Relaxed surfaces of Sr5Ta4O15 (P-3m1)

Miller indices refer to the conventional cell with roughly a = 5.7 Å, c = 11.5 Å. A slab's termination, or an adsorbate's site, needn't be the most stable one. Unless it was free, the lattice is the bulk crystal's, which may come from another functional.

A (0001) slab (15 O, 5 Sr and 4 Ta atoms), relaxed in RPBE with the first 6 atoms held:
24
Lattice="5.7608 0 0 -2.8804 4.989 0 0 0 25.8457" pbc="T T F"
Ta 0 3.326 11.699
Sr 0 0 12.923
O 2.88 0 12.923
O -1.44 2.494 12.923
O 1.44 2.494 12.923
Ta 2.88 1.663 14.146
Sr 0 3.326 8.151
O 1.431 0.826 8.294
O 4.33 0.826 8.294
O 2.88 3.337 8.294
Ta 0 0 9.145
Sr 2.88 1.663 10.18
O 0 1.684 10.624
O -1.422 4.147 10.624
O 1.422 4.147 10.624
O 1.458 0.842 15.221
O 4.303 0.842 15.221
O 2.88 3.305 15.221
Sr 0 3.326 15.666
Ta 0 0 16.7
O 0 1.652 17.552
O -1.449 4.163 17.552
O 1.449 4.163 17.552
Sr 2.88 1.663 17.695

A (0001) slab with H added as an adsorbate (1 H, 15 O, 5 Sr and 4 Ta atoms, net moment 0.7 μB), relaxed in RPBE with the first 15 atoms held:
25
Lattice="5.7608 0 0 -2.8804 4.989 0 0 0 25.8457" pbc="T T F"
Sr 0 3.326 6.901
O 1.431 0.826 7.044
O 4.33 0.826 7.044
O 2.88 3.337 7.044
Ta 0 0 7.895
Sr 2.88 1.663 8.93
O 0 1.684 9.374
O -1.422 4.147 9.374
O 1.422 4.147 9.374
Ta 0 3.326 10.449
Sr 0 0 11.673
O 2.88 0 11.673
O -1.44 2.494 11.673
O 1.44 2.494 11.673
Ta 2.88 1.663 12.896
O 3.036 3.432 13.897
O 4.242 0.792 14.138
O 1.363 1.049 14.097
Sr 0.007 3.31 14.057
Ta 2.891 4.813 15.34
O 1.644 3.695 16.204
O -1.271 4.273 16.175
Sr 2.854 1.447 16.39
O -0.346 1.415 16.683
H -0.027 2.338 16.732

A (0001) slab (15 O, 5 Sr and 4 Ta atoms), relaxed in RPBE with the first 15 atoms held:
24
Lattice="5.7608 0 0 -2.8804 4.989 0 0 0 25.8457" pbc="T T F"
Sr 0 3.326 6.901
O 1.431 0.826 7.044
O 4.33 0.826 7.044
O 2.88 3.337 7.044
Ta 0 0 7.895
Sr 2.88 1.663 8.93
O 0 1.684 9.374
O -1.422 4.147 9.374
O 1.422 4.147 9.374
Ta 0 3.326 10.449
Sr 0 0 11.673
O 2.88 0 11.673
O -1.44 2.494 11.673
O 1.44 2.494 11.673
Ta 2.88 1.663 12.896
O 4.208 0.657 13.954
O 1.346 1.016 13.954
O 3.088 3.316 13.954
Sr 0 3.326 14.43
Ta 0 0 15.424
O -0.449 1.601 16.28
O 1.718 3.799 16.28
O -1.269 4.576 16.28
Sr 2.88 1.663 16.54

A (0001) slab with OH added as an adsorbate (1 H, 16 O, 5 Sr and 4 Ta atoms, net moment 1 μB), relaxed in r2SCAN with the first 15 atoms held:
26
Lattice="5.6611 0 0 -2.8306 4.9027 0 0 0 25.555" pbc="T T F"
Sr 0 3.268 6.821
O 1.421 0.82 6.977
O 4.241 0.82 6.977
O 2.831 3.262 6.977
Ta 0 0 7.809
Sr 2.831 1.634 8.856
O 0 1.643 9.266
O -1.408 4.081 9.266
O 1.408 4.081 9.266
Ta 0 3.268 10.319
Sr 0 0 11.528
O 2.831 0 11.528
O -1.415 2.451 11.528
O 1.415 2.451 11.528
Ta 2.831 1.634 12.736
O 2.645 3.304 13.716
O 1.503 0.672 13.768
O 4.357 0.979 13.762
Sr 0.008 3.248 14.142
Ta 2.803 4.894 15.189
O -1.655 3.677 15.951
O 1.232 4.426 16.03
O 0.404 1.561 16.086
Sr 2.82 1.575 16.573
H -0.439 2.615 17.441
O -1.198 2.88 18.009

A (0001) slab with OH added as an adsorbate (1 H, 16 O, 5 Sr and 4 Ta atoms, net moment 1 μB), relaxed in r2SCAN with the first 15 atoms held:
26
Lattice="5.6611 0 0 -2.8306 4.9027 0 0 0 25.555" pbc="T T F"
Sr 0 3.268 6.821
O 1.421 0.82 6.977
O 4.241 0.82 6.977
O 2.831 3.262 6.977
Ta 0 0 7.809
Sr 2.831 1.634 8.856
O 0 1.643 9.266
O -1.408 4.081 9.266
O 1.408 4.081 9.266
Ta 0 3.268 10.319
Sr 0 0 11.528
O 2.831 0 11.528
O -1.415 2.451 11.528
O 1.415 2.451 11.528
Ta 2.831 1.634 12.736
O 1.499 0.655 13.738
O 4.372 0.97 13.72
O 2.645 3.296 13.733
Sr -0.014 3.277 14.209
Ta 5.618 0.017 15.186
O -1.714 3.687 15.997
O 1.196 4.512 16.025
O 0.443 1.571 16.056
Sr 2.808 1.646 16.737
O 2.798 1.865 19.165
H 2.273 2.392 19.78

A (0001) slab (15 O, 5 Sr and 4 Ta atoms), relaxed in r2SCAN with the first 15 atoms held:
24
Lattice="5.6611 0 0 -2.8306 4.9027 0 0 0 25.555" pbc="T T F"
Sr 0 3.268 6.821
O 1.421 0.82 6.977
O 4.241 0.82 6.977
O 2.831 3.262 6.977
Ta 0 0 7.809
Sr 2.831 1.634 8.856
O 0 1.643 9.266
O -1.408 4.081 9.266
O 1.408 4.081 9.266
Ta 0 3.268 10.319
Sr 0 0 11.528
O 2.831 0 11.528
O -1.415 2.451 11.528
O 1.415 2.451 11.528
Ta 2.831 1.634 12.736
O 1.513 0.657 13.777
O 4.34 0.985 13.776
O 2.647 3.274 13.766
Sr -0.003 3.264 14.195
Ta 2.83 4.897 15.225
O 0.408 1.593 16.06
O -1.647 3.744 16.054
O 1.239 4.449 16.054
Sr 2.829 1.626 16.31

A (01-13) slab (60 O, 20 Sr and 16 Ta atoms), relaxed in r2SCAN with the first 32 atoms held:
96
Lattice="5.6611 0 0 -2.8306 18.6932 0 0 0 27.5638" pbc="T T F"
Ta 2.831 16.429 12.13
O 0 3.857 12.269
Sr 2.831 3.857 12.269
O -1.433 11.149 12.257
O 1.433 11.149 12.257
O -1.398 15.259 12.281
O 1.398 15.259 12.281
Ta 0 9.979 12.408
O 2.831 1.212 13.019
O 1.402 8.45 13.046
O 4.259 8.45 13.046
Sr 0 0.991 13.276
Ta 2.831 7.175 13.335
Sr 0 13.42 13.317
O 1.415 5.786 13.782
O 4.246 5.786 13.782
O 2.831 13.054 13.752
O 2.831 17.212 13.812
Ta 0 4.397 14.229
Sr 0 16.845 14.247
Sr 2.831 10.582 14.288
O 1.429 3.122 14.517
O 4.232 3.122 14.517
O 0 10.36 14.545
Ta 2.831 1.593 15.155
O 1.398 0.424 15.307
O 4.263 0.424 15.307
Sr 0 7.715 15.295
O 2.831 7.715 15.295
O -1.398 15.006 15.283
O 1.398 15.006 15.283
Ta 2.831 13.837 15.434
O 3.008 16.804 7.479
O 2.844 5.182 7.683
O 1.672 13.876 7.833
O -0.604 11.346 8.151
Ta 3.039 15.147 8.21
Sr 0.006 8.985 8.286
O -0.94 14.414 8.338
Sr 2.907 2.857 8.454
O -0.04 2.477 8.582
Ta 0.538 12.584 8.846
Sr 0.063 0.004 9.158
O 2.787 0.338 9.197
O 1.449 7.35 9.22
O 4.122 7.463 9.173
Ta 2.843 6.07 9.255
O 1.919 11.451 9.358
O 1.515 4.521 10.045
O 4.279 4.672 10.029
O 2.732 15.644 9.99
Ta 0.008 3.311 10.277
Sr 0.02 15.799 10.327
Sr 2.766 9.3 10.579
O 0.139 13.256 10.553
O -0.002 9.226 10.699
O 4.104 2.064 10.811
O 1.265 1.852 10.905
Ta 2.818 0.562 11.091
Sr -0.014 6.641 11.182
Sr 2.86 12.963 11.264
O -1.411 17.818 11.344
O 1.463 17.919 11.358
O 2.829 6.582 11.495
O -0.002 4.99 16.068
O 1.463 12.346 16.206
O -1.411 12.448 16.219
Sr 2.86 17.302 16.3
Sr 2.817 4.931 16.382
Ta -0.012 11.01 16.473
O 4.096 9.721 16.659
O 1.274 9.509 16.753
O 2.829 2.347 16.865
Sr -0.064 2.272 16.985
O 0.139 17.01 17.011
Sr 0.02 14.467 17.236
Ta 2.838 8.261 17.287
O 1.448 6.9 17.535
O 4.345 7.051 17.519
O 2.732 14.622 17.573
O 4.75 0.122 18.206
O 4.28 4.222 18.344
Ta 0.013 5.502 18.308
O 1.291 4.11 18.391
O -0.044 11.235 18.367
Sr 2.894 11.568 18.406
Ta 0.538 17.681 18.718
O 2.791 9.096 18.982
Sr 0.077 8.715 19.11
O -0.94 15.852 19.226
Sr 2.836 2.587 19.277
O 2.227 0.227 19.413
Ta 3.039 15.118 19.353
O 1.672 16.39 19.731
O 0.014 6.391 19.881
O 3.008 13.462 20.084

A (01-12) slab (45 O, 15 Sr and 12 Ta atoms), relaxed in r2SCAN with the first 32 atoms held:
72
Lattice="5.6611 0 0 0 15.1412 0 0 0 26.6073" pbc="T T F"
O 1.402 7.52 11.247
O 4.259 7.52 11.247
Ta 2.831 6.213 11.276
O 1.415 4.762 11.436
O 4.246 4.762 11.436
O 1.429 2.005 11.624
O 4.232 2.005 11.624
Ta 0 3.312 11.596
Ta 2.831 0.38 11.944
O 1.398 14.344 11.858
O 4.263 14.344 11.858
Sr 0 12.336 12.506
Sr 2.831 9.36 12.89
O 2.831 11.89 12.859
O 0 9.092 13.097
Sr 0 6.35 13.304
O 2.831 6.35 13.304
O 0 3.608 13.51
O 2.831 0.81 13.749
Sr 2.831 3.34 13.717
Sr 0 0.364 14.101
Ta 2.831 12.32 14.664
O 1.398 13.497 14.749
O 4.263 13.497 14.749
Ta 0 9.388 15.011
O 1.429 10.695 14.983
O 4.232 10.695 14.983
O 1.415 7.937 15.172
O 4.246 7.937 15.172
Ta 2.831 6.487 15.332
O 1.402 5.18 15.36
O 4.259 5.18 15.36
O 5.095 11.496 7.238
O 1.574 14.29 7.192
O 3.103 1.866 7.459
Ta 3.038 0.116 7.872
O 4.689 14.421 7.874
Ta 0.542 12.727 7.98
O 2.12 11.768 8.23
Sr 3.702 9.914 8.265
O 5.62 8.554 9.078
O 2.828 5.814 9.397
Sr 2.855 3.264 9.548
Sr 0.015 5.997 9.487
O 0.005 3.336 9.639
O 2.733 0.306 9.731
O 0.208 12.927 9.797
Sr 0.019 0.291 10.067
Sr 2.762 12.398 10.5
O 4.242 10.336 10.768
Ta 0.021 9.104 10.869
O 1.345 10.389 11.08
O 1.345 2.311 15.527
Ta 0.021 3.596 15.738
O 4.242 2.364 15.839
Sr 2.762 0.302 16.107
Sr 0.019 12.408 16.54
O 0.208 14.914 16.811
O 2.733 12.394 16.877
O 0.005 9.364 16.969
Sr 0.015 6.702 17.121
Sr 2.855 9.436 17.06
O 2.828 6.885 17.21
O 5.62 4.146 17.53
Sr 3.702 2.786 18.342
O 2.12 0.932 18.377
Ta 0.542 15.114 18.628
Ta 3.038 12.584 18.735
O 4.689 13.42 18.734
O 3.103 10.834 19.148
O 5.095 1.204 19.37
O 1.574 13.551 19.415

A (10-13) slab (60 O, 20 Sr and 16 Ta atoms), relaxed in r2SCAN with the first 38 atoms held:
96
Lattice="5.6611 0 0 2.8306 18.6932 0 0 0 27.5036" pbc="T T F"
O 2.831 0.227 11.74
O 5.661 14.934 11.961
Ta 5.661 17.1 12.099
Sr 5.661 0.562 12.199
Sr 2.831 6.826 12.241
Sr 2.831 10.978 12.239
O 5.661 10.978 12.239
Ta 5.661 13.01 12.181
Sr 2.831 15.131 12.237
Sr 2.831 2.701 12.278
Ta 5.661 8.946 12.296
Ta 5.661 4.857 12.378
O 5.661 7.022 12.517
O 5.661 3.036 12.738
O 4.229 16.968 13.271
O 7.094 16.968 13.271
O 4.232 12.987 13.488
O 7.09 12.987 13.488
O 1.415 9.049 13.752
O 4.246 9.049 13.752
O 1.402 5.112 14.015
O 4.259 5.112 14.015
O 1.398 1.131 14.232
O 4.263 1.131 14.232
O 2.831 15.063 14.766
O 2.831 11.077 14.987
Ta 2.831 13.242 15.125
Ta 2.831 9.153 15.207
Sr 5.661 15.398 15.225
Sr 5.661 2.968 15.267
Ta 2.831 5.089 15.322
O 2.831 7.121 15.265
Sr 5.661 7.121 15.265
Sr 5.661 11.273 15.263
Sr 2.831 17.537 15.304
Ta 2.831 0.999 15.404
O 2.831 3.165 15.543
O 5.661 17.872 15.763
O 5.111 3.323 7.965
Sr 5.959 10.872 8.029
O 7.208 12.954 7.999
O 1.496 8.709 8.108
O 7.012 16.881 8.097
O 4.403 9.017 8.225
O 4.381 12.712 8.158
O 0.468 0.139 8.533
Ta 5.836 2.004 8.996
Sr 5.734 14.553 9.118
Sr 2.986 0.087 9.234
Sr 3.072 4.532 9.229
Ta 2.893 12.736 9.246
Ta 2.812 16.82 9.208
Ta 2.916 8.835 9.274
O 2.992 14.959 9.319
Sr 5.721 7.256 9.431
O 3.108 6.908 9.523
O 2.636 10.844 9.574
O 1.843 2.417 9.686
O 4.654 16.919 10.19
O 4.614 1.824 10.334
O 7.512 17.199 10.729
O 7.06 13.042 10.76
O 4.155 12.962 10.874
O 1.302 5.028 11.043
O 1.41 8.739 10.964
O 4.207 8.866 11.032
O 4.118 4.811 11.304
O 6.949 13.288 16.199
O 7.038 9.232 16.471
O 4.24 9.36 16.54
O 4.133 13.071 16.461
O 1.324 5.137 16.63
O 4.229 5.057 16.744
O 4.682 0.9 16.775
O 7.445 16.275 17.17
O 1.823 1.18 17.313
O 4.674 15.682 17.818
O 5.466 7.255 17.93
O 5.939 11.191 17.981
Sr 2.891 10.843 18.073
O 5.823 3.14 18.185
Ta 5.747 9.264 18.23
Ta 5.642 1.279 18.296
Ta 5.724 5.363 18.258
Sr 5.902 13.567 18.275
Sr 5.817 18.012 18.27
Sr 2.904 3.546 18.386
Ta 3.005 16.095 18.508
O 3.298 17.96 18.97
O 1.551 5.387 19.346
O 1.572 9.082 19.278
O 4.181 1.218 19.406
O 4.327 9.389 19.396
O 4.378 5.145 19.505
Sr 3.128 7.227 19.475
O 2.281 14.776 19.538
